Relaxed surfaces of Hf2TiC3 (P-3m1)

Miller indices refer to the conventional cell with roughly a = 3.2 Å, c = 7.8 Å. A slab's termination, or an adsorbate's site, needn't be the most stable one. Unless it was free, the lattice is the bulk crystal's, which may come from another functional.

A (10-12) slab (15 C, 10 Hf and 5 Ti atoms), relaxed in r2SCAN:
30
Lattice="3.2171 0 0 0 9.6268 0 0 0 24.1807" pbc="T T F"
C 0 3.21 7.495
C 0 9.529 7.538
Hf 1.609 1.558 7.56
Hf 1.609 4.853 7.615
C 0 6.475 7.613
Ti 1.609 7.979 7.718
C 1.609 1.593 9.783
Hf 0 3.232 9.837
C 1.609 4.858 9.837
C 1.609 7.937 9.794
Hf 0 9.583 9.818
Ti 0 6.386 9.851
Hf 1.609 1.621 12.101
C 0 3.253 12.124
Ti 1.609 4.789 12.09
C 0 6.324 12.057
Hf 1.609 7.956 12.079
C 0 9.602 12.09
Ti 0 3.191 14.329
C 1.609 4.72 14.344
Hf 0 6.345 14.344
C 1.609 1.641 14.386
C 1.609 7.984 14.398
Hf 0 9.621 14.362
Ti 1.609 1.599 16.463
C 0 0.049 16.643
C 0 3.102 16.568
Hf 1.609 4.724 16.566
Hf 1.609 8.019 16.621
C 0 6.367 16.685
